Relaxed surfaces of PbGd4Se3 (R-3m)

Miller indices refer to the conventional cell with roughly a = 4.2 Å, c = 41.2 Å. A slab's termination, or an adsorbate's site, needn't be the most stable one. Unless it was free, the lattice is the bulk crystal's, which may come from another functional.

A (01-18) slab (16 Gd, 4 Pb and 12 Se atoms, net moment 0.2 μB), relaxed in r2SCAN+rVV10:
32
Lattice="4.1733 0 0 0 16.8714 0 0 0 24.4779" pbc="T T F"
Pb 2.087 6.481 7.28
Se 2.087 1.981 7.689
Gd 0 4.139 7.723
Se 2.087 14.846 7.75
Se 2.087 10.818 7.756
Gd 0 8.723 7.868
Gd 0 12.853 8.136
Gd 0 16.828 8.129
Gd 2.087 6.505 10.608
Gd 2.087 2.024 10.728
Pb 0 4.272 10.697
Se 0 8.608 10.728
Gd 2.087 10.687 10.739
Gd 2.087 14.729 10.758
Se 0 12.702 10.897
Se 0 16.806 10.934
Se 2.087 6.468 13.544
Se 2.087 10.572 13.581
Gd 0 4.378 13.75
Gd 0 8.544 13.72
Gd 0 12.586 13.739
Se 2.087 14.665 13.75
Pb 2.087 2.13 13.781
Gd 0 16.768 13.87
Gd 2.087 6.445 16.349
Gd 2.087 10.42 16.342
Gd 2.087 14.55 16.61
Se 0 8.428 16.728
Se 0 12.455 16.722
Gd 2.087 2.263 16.755
Se 0 4.421 16.789
Pb 0 16.792 17.198

A (0 1 -1 11) slab (32 Gd, 8 Pb and 24 Se atoms), relaxed in r2SCAN+rVV10 with the first 26 atoms held:
64
Lattice="8.4228 0 0 2.0424 19.0605 0 0 0 25.486" pbc="T T F"
Se 4.477 4.653 10.84
Se 8.688 4.653 10.84
Gd 2.376 6.619 11.074
Gd 6.588 6.619 11.074
Se 4.471 8.677 11.384
Se 8.682 8.677 11.384
Gd 2.358 10.74 11.703
Gd 6.57 10.74 11.703
Pb 4.464 12.924 12.143
Pb 8.675 12.924 12.143
Gd 2.358 15.108 12.584
Gd 6.57 15.108 12.584
Se 4.457 17.171 12.902
Se 8.668 17.171 12.902
Gd 0.298 0.168 13.212
Gd 4.509 0.168 13.212
Se 2.409 2.134 13.446
Se 6.62 2.134 13.446
Gd 4.52 4.099 13.68
Gd 8.731 4.099 13.68
Se 2.403 6.157 13.99
Se 6.615 6.157 13.99
Gd 4.502 8.22 14.309
Gd 8.713 8.22 14.309
Pb 2.396 10.404 14.749
Pb 6.607 10.404 14.749
Se 2.354 3.252 7.751
Se 6.566 3.252 7.751
Gd 4.454 5.068 8.109
Gd 8.666 5.068 8.109
Se 2.346 7.175 8.093
Se 6.557 7.175 8.093
Gd 4.447 9.112 8.674
Gd 8.659 9.112 8.674
Se 2.342 11.161 8.706
Se 6.554 11.161 8.706
Gd 4.442 13.264 9.176
Gd 8.653 13.264 9.176
Pb 2.333 15.567 9.223
Pb 6.545 15.567 9.223
Gd 4.432 17.667 10.094
Gd 8.644 17.667 10.094
Se 0.279 0.618 10.271
Se 4.49 0.618 10.271
Gd 2.37 2.62 10.545
Gd 6.582 2.62 10.545
Gd 4.495 12.63 15.175
Gd 8.706 12.63 15.175
Se 2.39 14.725 15.554
Se 6.601 14.725 15.554
Gd 4.502 16.78 15.624
Gd 8.713 16.78 15.624
Gd 2.462 1.598 16.138
Gd 6.674 1.598 16.138
Se 2.399 18.668 16.225
Se 6.61 18.668 16.225
Se 4.565 3.541 16.659
Se 8.777 3.541 16.659
Gd 2.458 5.554 16.751
Gd 6.669 5.554 16.751
Gd 2.482 9.747 17.638
Gd 6.693 9.747 17.638
Pb 4.578 7.59 17.68
Pb 8.79 7.59 17.68

A (0 1 -1 11) slab (32 Gd, 8 Pb and 24 Se atoms, net moment 2.3 μB), relaxed in r2SCAN+rVV10:
64
Lattice="8.4228 0 0 2.0424 19.0605 0 0 0 25.8046" pbc="T T F"
Se 2.274 12.339 7.874
Se 6.463 16.156 8.198
Se 2.249 16.235 8.29
Gd 4.263 14.237 8.394
Gd 8.626 14.163 8.41
Pb 0.203 1.608 8.458
Pb 4.423 1.616 8.46
Gd 4.369 18.342 8.586
Gd 8.552 18.332 8.56
Gd 2.308 3.697 9.404
Gd 6.525 3.701 9.412
Se 4.411 5.754 9.597
Se 8.628 5.755 9.597
Gd 2.3 7.701 10.218
Gd 6.512 7.673 10.231
Se 4.429 9.692 10.277
Se 8.597 9.684 10.275
Gd 2.291 11.626 10.676
Gd 6.522 11.655 10.768
Se 4.378 13.684 11.126
Se 8.627 13.69 11.154
Gd 6.489 15.789 11.248
Gd 2.278 15.805 11.293
Pb 4.392 17.995 11.54
Pb 8.588 17.996 11.505
Gd 0.237 1.122 11.747
Gd 4.448 1.128 11.754
Se 2.335 3.178 12.205
Se 6.55 3.175 12.224
Gd 4.44 5.206 12.571
Gd 8.645 5.208 12.574
Se 2.335 7.172 12.894
Se 6.543 7.174 12.91
Gd 4.438 9.14 13.234
Gd 8.655 9.138 13.23
Se 2.328 11.171 13.58
Se 6.542 11.168 13.6
Gd 4.429 13.218 14.05
Gd 8.64 13.224 14.058
Pb 2.332 15.411 14.3
Pb 6.527 15.412 14.264
Gd 8.642 17.602 14.512
Gd 4.43 17.618 14.557
Se 0.251 0.656 14.651
Se 4.499 0.663 14.678
Gd 2.355 2.691 15.037
Gd 6.586 2.72 15.128
Se 4.448 4.654 15.528
Se 8.703 4.662 15.529
Gd 6.577 6.646 15.587
Gd 2.365 6.673 15.573
Se 4.466 8.592 16.208
Se 8.672 8.591 16.208
Gd 2.353 10.645 16.393
Gd 6.569 10.649 16.401
Gd 2.368 15.075 17.245
Gd 6.551 15.064 17.218
Pb 4.455 12.73 17.344
Pb 8.675 12.738 17.346
Gd 4.615 0.109 17.41
Gd 0.251 0.184 17.395
Se 8.671 17.172 17.514
Se 4.456 17.25 17.607
Se 6.604 2.007 17.93

A (01-15) slab (32 Gd, 8 Pb and 24 Se atoms), relaxed in r2SCAN+rVV10 with the first 24 atoms held:
64
Lattice="8.4228 0 0 -2.0932 14.9586 0 0 0 28.1976" pbc="T T F"
Gd 0.088 14.252 11.858
Gd 4.3 14.252 11.858
Pb 2.194 12.051 12.206
Pb 6.405 12.051 12.206
Gd 0.088 9.851 12.554
Gd 4.3 9.851 12.554
Se 2.201 7.806 12.974
Se 6.413 7.806 12.974
Gd 0.106 5.769 13.4
Gd 4.318 5.769 13.4
Se 2.207 3.845 13.866
Se 6.418 3.845 13.866
Gd 0.096 1.921 14.332
Gd 4.307 1.921 14.332
Se 0.119 14.843 14.758
Se 4.331 14.843 14.758
Gd 2.232 12.798 15.178
Gd 6.443 12.798 15.178
Pb 0.126 10.597 15.526
Pb 4.338 10.597 15.526
Gd 2.232 8.397 15.874
Gd 6.443 8.397 15.874
Se 0.133 6.352 16.295
Se 4.345 6.352 16.295
Se 2.102 2.793 8.001
Se 6.314 2.793 8.001
Gd -0.066 4.731 7.993
Gd 4.146 4.731 7.993
Pb 0.055 13.548 8.532
Pb 4.266 13.548 8.532
Gd 0.024 0.855 8.66
Gd 4.236 0.855 8.66
Gd 2.172 11.368 9.297
Gd 6.384 11.368 9.297
Se 0.089 9.271 9.603
Se 4.3 9.271 9.603
Gd 2.212 7.248 10.087
Gd 6.424 7.248 10.087
Se 0.092 5.33 10.659
Se 4.304 5.33 10.659
Gd 2.198 3.371 10.929
Gd 6.409 3.371 10.929
Se 0.082 1.342 11.472
Se 4.293 1.342 11.472
Gd 2.241 4.35 16.747
Gd 6.452 4.35 16.747
Se 0.135 2.361 17.156
Se 4.346 2.361 17.156
Gd 2.24 0.379 17.681
Gd 6.451 0.379 17.681
Se 2.249 13.345 18.088
Se 6.461 13.345 18.088
Gd 0.144 11.298 18.438
Gd 4.356 11.298 18.438
Gd 0.146 6.895 19.093
Gd 4.357 6.895 19.093
Pb 2.251 9.133 19.205
Pb 6.462 9.133 19.205
Se 2.252 4.942 19.675
Se 6.463 4.942 19.675
Gd 0.147 2.886 19.887
Gd 4.359 2.886 19.887
Se 2.249 1.116 20.416
Se 6.46 1.116 20.416

A (01-15) slab (32 Gd, 8 Pb and 24 Se atoms, net moment 2.4 μB), relaxed in r2SCAN+rVV10:
64
Lattice="8.4228 0 0 -2.0932 14.9586 0 0 0 28.6632" pbc="T T F"
Se 4.379 2.269 7.815
Se 6.489 13.451 8.441
Gd 6.372 0.416 8.462
Gd 2.309 0.478 8.472
Se 2.273 13.387 8.535
Pb 2.297 9.178 8.89
Pb 6.505 9.166 8.884
Gd 0.164 11.444 9.028
Gd 4.413 11.441 9.03
Gd 0.197 7.006 9.736
Gd 4.406 6.989 9.719
Se 2.284 4.934 10.125
Se 6.543 4.925 10.127
Gd 4.411 2.962 10.593
Gd 0.217 2.935 10.694
Se 2.325 0.992 11.185
Se 6.51 1.002 11.162
Gd -1.891 13.97 11.397
Gd 2.329 13.965 11.443
Se 0.21 11.925 11.837
Se 4.431 11.923 11.842
Gd 2.319 9.847 12.159
Gd 6.53 9.843 12.158
Pb 0.216 7.7 12.638
Pb 4.425 7.696 12.622
Gd 2.32 5.514 13.054
Gd 6.532 5.518 13.059
Se 0.215 3.482 13.576
Se 4.427 3.482 13.558
Gd 2.324 1.457 13.979
Gd 6.531 1.456 13.965
Se -1.879 14.442 14.31
Se 2.333 14.443 14.354
Gd 0.224 12.47 14.684
Gd 4.439 12.471 14.698
Se 2.333 10.445 15.087
Se 6.544 10.444 15.106
Gd 0.228 8.412 15.609
Gd 4.438 8.409 15.605
Pb 2.332 6.226 16.026
Pb 6.545 6.231 16.041
Gd 0.229 4.08 16.504
Gd 4.44 4.084 16.505
Se 2.338 2.002 16.826
Se 6.54 2.004 16.821
Gd -1.875 14.92 17.22
Gd 2.345 14.916 17.266
Se 0.223 12.935 17.478
Se 4.461 12.924 17.501
Gd 2.331 10.992 17.969
Gd 6.56 10.964 18.07
Se 0.264 8.993 18.538
Se 4.428 9.001 18.536
Gd 2.35 6.92 18.927
Gd 6.565 6.937 18.945
Gd 2.384 2.482 19.635
Gd 6.557 2.485 19.633
Pb 0.25 4.749 19.773
Pb 4.466 4.76 19.779
Se 0.275 0.539 20.129
Se 4.482 0.476 20.222
Gd 0.239 13.449 20.192
Gd 4.598 13.511 20.201
Se 6.591 11.658 20.848
